Relaxed structures: MnNiF6

In MnNiF6, one Mn atom in 4 was replaced by Mg, Ti or Sn. All runs used one cell of 32 atoms, in which the atoms and the lattice relaxed.

MnNiF6 (R-3), spin-polarized, relaxed in optB88-vdW (SIESTA):
{"group": "R-3", "cell": {"a": 4.815, "c": 13.283}, "sites": [["F", "18f", 0.0071, 0.6911, 0.58], ["Mn", "3b", 0, 0, 0.5], ["Ni", "3a", 0, 0, 0]]}

Mg substituting for Mn in MnNiF6 (R-3), 1 in 4, spin-polarized, relaxed in r2SCAN (our DFT code):
{"group": "R-3", "cell": {"a": 9.852, "c": 13.163}, "sites": [["F", "18f", 0.0072, 0.6897, 0.7557], ["F", "18f", 0.0101, 0.1918, 0.7523], ["F", "18f", 0.0254, 0.1729, 0.4124], ["F", "18f", 0.0268, 0.8519, 0.9131], ["Mg", "3b", 0, 0, 0.5], ["Mn", "9d", 0, 0.5, 0.5], ["Ni", "3a", 0, 0, 0], ["Ni", "9e", 0, 0.5, 0]]}

Mg substituting for Mn in MnNiF6 (R-3), 1 in 4, spin-polarized, relaxed in PBEsol (our DFT code):
{"group": "R-3", "cell": {"a": 9.845, "c": 13.037}, "sites": [["F", "18f", 0.0044, 0.6912, 0.7537], ["F", "18f", 0.0065, 0.1914, 0.7525], ["F", "18f", 0.0273, 0.1763, 0.4124], ["F", "18f", 0.0277, 0.8541, 0.9141], ["Mg", "3b", 0, 0, 0.5], ["Mn", "9d", 0, 0.5, 0.5], ["Ni", "3a", 0, 0, 0], ["Ni", "9e", 0, 0.5, 0]]}

Mg substituting for Mn in MnNiF6 (R-3), 1 in 4, spin-polarized, relaxed in r2SCAN+rVV10 (our DFT code):
{"group": "R-3", "cell": {"a": 9.67, "c": 13.167}, "sites": [["F", "18f", 0.0073, 0.6838, 0.7556], ["F", "18f", 0.0099, 0.1857, 0.7525], ["F", "18f", 0.019, 0.1726, 0.4124], ["F", "18f", 0.0208, 0.8459, 0.9131], ["Mg", "3b", 0, 0, 0.5], ["Mn", "9d", 0, 0.5, 0.5], ["Ni", "3a", 0, 0, 0], ["Ni", "9e", 0, 0.5, 0]]}

Mg substituting for Mn in MnNiF6 (R-3), 1 in 4, spin-polarized, relaxed in optB88-vdW (SIESTA):
{"group": "R-3", "cell": {"a": 9.609, "c": 13.29}, "sites": [["F", "18f", 0.0044, 0.6606, 0.4208], ["F", "18f", 0.0076, 0.1774, 0.7536], ["F", "18f", 0.0126, 0.1755, 0.4121], ["F", "18f", 0.0139, 0.8387, 0.9136], ["Mg", "3b", 0, 0, 0.5], ["Mn", "9d", 0, 0.5, 0.5], ["Ni", "3a", 0, 0, 0], ["Ni", "9e", 0, 0.5, 0]]}

Ti substituting for Mn in MnNiF6 (R-3), 1 in 4, spin-polarized, relaxed in r2SCAN (our DFT code):
{"group": "R-3", "cell": {"a": 9.891, "c": 13.222}, "sites": [["F", "18f", 0.0065, 0.6919, 0.7556], ["F", "18f", 0.0097, 0.1935, 0.7529], ["F", "18f", 0.0164, 0.1614, 0.4182], ["F", "18f", 0.0282, 0.8529, 0.9135], ["Mn", "9d", 0, 0.5, 0.5], ["Ni", "3a", 0, 0, 0], ["Ni", "9e", 0, 0.5, 0], ["Ti", "3b", 0, 0, 0.5]]}

Ti substituting for Mn in MnNiF6 (R-3), 1 in 4, spin-polarized, relaxed in PBEsol (our DFT code):
{"group": "R-3", "cell": {"a": 9.992, "c": 13.119}, "sites": [["F", "18f", 0.0046, 0.696, 0.7552], ["F", "18f", 0.0083, 0.1978, 0.7521], ["F", "18f", 0.0214, 0.1621, 0.4179], ["F", "18f", 0.0325, 0.8589, 0.9141], ["Mn", "9d", 0, 0.5, 0.5], ["Ni", "3a", 0, 0, 0], ["Ni", "9e", 0, 0.5, 0], ["Ti", "3b", 0, 0, 0.5]]}

Ti substituting for Mn in MnNiF6 (R-3), 1 in 4, spin-polarized, relaxed in r2SCAN+rVV10 (our DFT code):
{"group": "R-3", "cell": {"a": 9.69, "c": 13.231}, "sites": [["F", "18f", 0.0066, 0.6854, 0.7554], ["F", "18f", 0.0092, 0.1611, 0.4181], ["F", "18f", 0.0095, 0.1868, 0.7532], ["F", "18f", 0.0215, 0.8461, 0.9135], ["Mn", "9d", 0, 0.5, 0.5], ["Ni", "3a", 0, 0, 0], ["Ni", "9e", 0, 0.5, 0], ["Ti", "3b", 0, 0, 0.5]]}

Ti substituting for Mn in MnNiF6 (R-3), 1 in 4, spin-polarized, relaxed in optB88-vdW (SIESTA):
{"group": "R-3", "cell": {"a": 9.68, "c": 13.371}, "sites": [["F", "18f", 0.0032, 0.1604, 0.4183], ["F", "18f", 0.0058, 0.6598, 0.4217], ["F", "18f", 0.0093, 0.1806, 0.7532], ["F", "18f", 0.015, 0.8396, 0.9136], ["Mn", "9d", 0, 0.5, 0.5], ["Ni", "3a", 0, 0, 0], ["Ni", "9e", 0, 0.5, 0], ["Ti", "3b", 0, 0, 0.5]]}

Sn substituting for Mn in MnNiF6 (R-3), 1 in 4, spin-polarized, relaxed in r2SCAN (our DFT code):
{"group": "R-3", "cell": {"a": 9.892, "c": 13.342}, "sites": [["F", "18f", 0.0037, 0.6909, 0.7579], ["F", "18f", 0.0062, 0.1644, 0.4143], ["F", "18f", 0.0102, 0.1937, 0.753], ["F", "18f", 0.0307, 0.855, 0.914], ["Mn", "9d", 0, 0.5, 0.5], ["Ni", "3a", 0, 0, 0], ["Ni", "9e", 0, 0.5, 0], ["Sn", "3b", 0, 0, 0.5]]}

Sn substituting for Mn in MnNiF6 (R-3), 1 in 4, spin-polarized, relaxed in PBEsol (our DFT code):
{"group": "R-3", "cell": {"a": 9.98, "c": 13.242}, "sites": [["F", "18f", 0.0015, 0.6943, 0.7579], ["F", "18f", 0.0084, 0.1653, 0.4137], ["F", "18f", 0.009, 0.1978, 0.7518], ["F", "18f", 0.0348, 0.8608, 0.9146], ["Mn", "9d", 0, 0.5, 0.5], ["Ni", "3a", 0, 0, 0], ["Ni", "9e", 0, 0.5, 0], ["Sn", "3b", 0, 0, 0.5]]}

Sn substituting for Mn in MnNiF6 (R-3), 1 in 4, spin-polarized, relaxed in r2SCAN+rVV10 (our DFT code):
{"group": "R-3", "cell": {"a": 9.703, "c": 13.353}, "sites": [["F", "18f", 0.0002, 0.1642, 0.4141], ["F", "18f", 0.004, 0.6851, 0.7574], ["F", "18f", 0.0094, 0.1873, 0.7537], ["F", "18f", 0.0243, 0.8485, 0.914], ["Mn", "9d", 0, 0.5, 0.5], ["Ni", "3a", 0, 0, 0], ["Ni", "9e", 0, 0.5, 0], ["Sn", "3b", 0, 0, 0.5]]}

Sn substituting for Mn in MnNiF6 (R-3), 1 in 4, spin-polarized, relaxed in optB88-vdW (SIESTA):
{"group": "R-3", "cell": {"a": 9.712, "c": 13.518}, "sites": [["F", "18f", 0.0039, 0.6795, 0.7572], ["F", "18f", 0.0076, 0.8351, 0.5873], ["F", "18f", 0.0087, 0.1813, 0.7542], ["F", "18f", 0.0188, 0.8427, 0.9144], ["Mn", "9d", 0, 0.5, 0.5], ["Ni", "3a", 0, 0, 0], ["Ni", "9e", 0, 0.5, 0], ["Sn", "3b", 0, 0, 0.5]]}
